Relaxed crystal structures

Hg2MnBr6 (P-31m), relaxed in r2SCAN+U+rVV10:
{"group": "P-31m", "cell": {"a": 6.892, "c": 6.257}, "sites": [["Hg", "2c", "1/3", "2/3", 0], ["Mn", "1a", 0, 0, 0], ["Br", "6k", 0.3204, 0, 0.2506]]}

LiMnTcBr6 (P312), relaxed in r2SCAN+U+rVV10:
{"group": "P312", "cell": {"a": 6.566, "c": 6.211}, "sites": [["Li", "1a", 0, 0, 0], ["Mn", "1c", "1/3", "2/3", 0], ["Tc", "1e", "2/3", "1/3", 0], ["Br", "6l", 0.3489, 0.0148, 0.2384]]}

LiMnRuBr6 (P-1), relaxed in r2SCAN+U+rVV10:
{"group": "P-1", "cell": {"a": 9.587, "b": 7.628, "c": 6.474, "alpha": 90.59, "beta": 107.26, "gamma": 81.2}, "sites": [["Ru", "2i", 0.1383, 0.0639, 0.0002], ["Mn", "2i", 0.5011, 0.2602, -0.0046], ["Li", "2i", 0.831, 0.4448, -0.0009], ["Br", "2i", 0.9987, 0.1313, 0.2597], ["Br", "2i", 0.3139, 0.2602, 0.2325], ["Br", "2i", 0.6559, 0.4692, 0.2601], ["Br", "2i", -0.0057, 0.659, 0.2326], ["Br", "2i", 0.3141, 0.8041, 0.2342], ["Br", "2i", 0.6833, 0.9658, 0.2279]]}
